Crystal record: SrSnF6 (R-3)

The starting structure is a guess, made by putting other elements into another crystal's structure, and relaxing or resizing it with learned potentials. Relaxed with PBEsol (GPAW) in place of PBEsol (our DFT code), this cell has proportions that differ by 2%, so its geometry is uncertain.

Method
Our DFT code relaxed the cell in PBEsol, with our DFT code's soft PAW datasets, plane waves to 420 eV, Gaussian smearing of 0.02 eV. A copy was also relaxed with the hybrid HSE06 (our DFT code) and the machine-learned potential SevenNet-l3i5.

Computing times, on virtual CPUs of a shared AMD EPYC server
Method | k-points | One run
PBEsol (our DFT code) | 5×5×5 | 24 s on 1 CPU
r2SCAN (our DFT code) | 5×5×5 | 12 s on 1 CPU
r2SCAN0 (VASP) | 3×3×3 | not given
HSE06 (our DFT code) | 3×3×3 | 32 s on 1 CPU
SevenNet-l3i5 | n/a | under 1 s on 1 CPU
One run is the wall time to compute the 8-atom cell from scratch, at fixed geometry with those k-points, plus any analysis of its bands, orbitals and charges, which differs between methods. Semilocal runs correct the energies, forces and stresses of r2SCAN0 (VASP) and HSE06 (our DFT code) for a coarse k-mesh, and a single run's time leaves them out.

The HSE06 k-mesh is coarse, which can put its gap about 0.05 eV off.

Structure
The crystal is trigonal (R-3). Its primitive cell in fractional coordinates:
a, b, c = 6.153, 6.153, 6.153 Å; α, β, γ = 59.49°, 59.49°, 59.49°
F 0.227 0.3215 0.7252
F 0.773 0.6785 0.2748
F 0.3215 0.7252 0.227
F 0.6785 0.2748 0.773
F 0.7252 0.227 0.3215
F 0.2748 0.773 0.6785
Sr 0 0 0
Sn 0.5 0.5 0.5

Stability
At 0 K, PBEsol finds no imaginary vibration at the zone centre.

Properties
Property | Method and value
Band gap (eV) | PBEsol gives 5.72, HSE06 gives 8.10
Formation energy (eV/atom) | PBEsol gives −3.084, HSE06 gives −3.215, SevenNet-l3i5 gives −3.119
Volume per atom (Å³) | PBEsol gives 20.35, HSE06 gives 21.07, SevenNet-l3i5 gives 20.19
Mean static permittivity | PBEsol gives 4.7
Bulk modulus (GPa) | PBEsol gives 6, HSE06 gives 45, SevenNet-l3i5 gives 10

In PBEsol the gap is direct; the valence edge is mainly F p. LDA in the program GPAW has no result, as it relaxes the parent to another structure. Local-orbital PBEsol in the program SIESTA has no result, as its relaxation didn't settle in 14 steps.